Relaxed structures from a DFT study of AlI adsorbed on Al-terminated γ-TiAl(110)

They can include metastable forms and reference structures, such as a clean host or a free molecule. Learned potentials proposed many of the starting structures, and made any amorphous part.

A slab (Al49ITi36), relaxed in rev-vdW-DF2 with the first 48 atoms held:
86
Lattice="12.1905 0 0 -4.0635 11.2331 0 0 0 27.5" pbc="T T F"
Al 0 1.404 6
Al 4.064 1.404 6
Al 8.127 1.404 6
Al 0 4.212 6
Al 4.064 4.212 6
Al 8.127 4.212 6
Al 0 7.021 6
Al 4.064 7.021 6
Al 8.127 7.021 6
Al 0 9.829 6
Al 4.064 9.829 6
Al 8.127 9.829 6
Ti 2.032 0 7.404
Ti 6.095 0 7.404
Ti 10.159 0 7.404
Ti 2.032 2.808 7.404
Ti 6.095 2.808 7.404
Ti 10.159 2.808 7.404
Ti -2.032 5.617 7.404
Ti 2.032 5.617 7.404
Ti 6.095 5.617 7.404
Ti -2.032 8.425 7.404
Ti 2.032 8.425 7.404
Ti 6.095 8.425 7.404
Al 0 1.404 8.808
Al 4.064 1.404 8.808
Al 8.127 1.404 8.808
Al 0 4.212 8.808
Al 4.064 4.212 8.808
Al 8.127 4.212 8.808
Al 0 7.021 8.808
Al 4.064 7.021 8.808
Al 8.127 7.021 8.808
Al 0 9.829 8.808
Al 4.064 9.829 8.808
Al 8.127 9.829 8.808
Ti 2.032 0 10.212
Ti 6.095 0 10.212
Ti 10.159 0 10.212
Ti 2.032 2.808 10.212
Ti 6.095 2.808 10.212
Ti 10.159 2.808 10.212
Ti -2.032 5.617 10.212
Ti 2.032 5.617 10.212
Ti 6.095 5.617 10.212
Ti -2.032 8.425 10.212
Ti 2.032 8.425 10.212
Ti 6.095 8.425 10.212
Al 0.001 1.409 11.643
Al 4.058 1.385 11.63
Al 8.133 1.419 11.642
Al 0.01 4.215 11.637
Al 4.061 4.197 11.613
Al 8.12 4.213 11.638
Al 0.007 7.02 11.639
Al 4.066 7.035 11.612
Al 8.117 7.019 11.638
Al -0.005 9.814 11.643
Al 4.069 9.848 11.629
Al 8.127 9.824 11.643
Ti 6.097 0 13.046
Ti 2.061 2.794 13.037
Ti 6.054 2.798 13.04
Ti 2.108 5.618 13.016
Ti 6.02 5.614 13.016
Ti 10.157 5.617 12.992
Ti 2.075 8.435 13.04
Ti 6.064 8.439 13.036
Ti 10.164 0.031 13.055
Ti 10.172 2.849 13.089
Ti -2.045 8.385 13.091
Ti -2.038 11.202 13.057
Al 0.022 1.415 14.378
Al 4.057 1.378 14.367
Al 8.113 1.428 14.369
Al 0.132 4.223 14.359
Al 4.059 4.198 14.364
Al 8.001 4.219 14.356
Al 0.127 7.014 14.357
Al 4.069 7.034 14.364
Al 7.995 7.011 14.359
Al 0.016 9.806 14.369
Al 8.103 9.818 14.377
Al 4.071 9.855 14.367
Al -2.03 5.617 15.529
I -2.027 5.609 18.037

A slab (Al49ITi36), relaxed in rev-vdW-DF2 with the first 48 atoms held:
86
Lattice="12.1905 0 0 -4.0635 11.2331 0 0 0 27.5" pbc="T T F"
Al 0 1.404 6
Al 4.064 1.404 6
Al 8.127 1.404 6
Al 0 4.212 6
Al 4.064 4.212 6
Al 8.127 4.212 6
Al 0 7.021 6
Al 4.064 7.021 6
Al 8.127 7.021 6
Al 0 9.829 6
Al 4.064 9.829 6
Al 8.127 9.829 6
Ti 2.032 0 7.404
Ti 6.095 0 7.404
Ti 10.159 0 7.404
Ti 2.032 2.808 7.404
Ti 6.095 2.808 7.404
Ti 10.159 2.808 7.404
Ti -2.032 5.617 7.404
Ti 2.032 5.617 7.404
Ti 6.095 5.617 7.404
Ti -2.032 8.425 7.404
Ti 2.032 8.425 7.404
Ti 6.095 8.425 7.404
Al 0 1.404 8.808
Al 4.064 1.404 8.808
Al 8.127 1.404 8.808
Al 0 4.212 8.808
Al 4.064 4.212 8.808
Al 8.127 4.212 8.808
Al 0 7.021 8.808
Al 4.064 7.021 8.808
Al 8.127 7.021 8.808
Al 0 9.829 8.808
Al 4.064 9.829 8.808
Al 8.127 9.829 8.808
Ti 2.032 0 10.212
Ti 6.095 0 10.212
Ti 10.159 0 10.212
Ti 2.032 2.808 10.212
Ti 6.095 2.808 10.212
Ti 10.159 2.808 10.212
Ti -2.032 5.617 10.212
Ti 2.032 5.617 10.212
Ti 6.095 5.617 10.212
Ti -2.032 8.425 10.212
Ti 2.032 8.425 10.212
Ti 6.095 8.425 10.212
Al -0.005 1.385 11.63
Al 4.069 1.419 11.643
Al 8.128 1.409 11.643
Al -0.002 4.198 11.612
Al 4.057 4.213 11.639
Al 8.137 4.215 11.638
Al 0.002 7.036 11.612
Al 4.054 7.019 11.638
Al 8.134 7.02 11.639
Al 0.006 9.849 11.63
Al 4.063 9.824 11.643
Al 8.122 9.814 11.643
Ti 2.032 0 13.046
Ti 1.988 2.798 13.04
Ti 10.189 2.794 13.036
Ti -1.955 5.619 13.016
Ti 1.956 5.614 13.016
Ti 6.094 5.617 12.992
Ti -1.988 8.435 13.04
Ti 2.001 8.439 13.036
Ti 6.101 0.032 13.056
Ti 6.109 2.849 13.091
Ti 6.082 8.384 13.091
Ti 6.09 11.201 13.056
Al -0.007 1.378 14.367
Al 4.048 1.428 14.369
Al 8.151 1.415 14.377
Al -0.005 4.198 14.364
Al 3.937 4.22 14.356
Al 8.259 4.223 14.36
Al 0.005 7.035 14.364
Al 3.931 7.01 14.359
Al 8.255 7.015 14.356
Al 4.04 9.819 14.378
Al 8.142 9.805 14.369
Al 0.007 9.856 14.367
Al 6.095 5.62 15.529
I 6.09 5.618 18.037
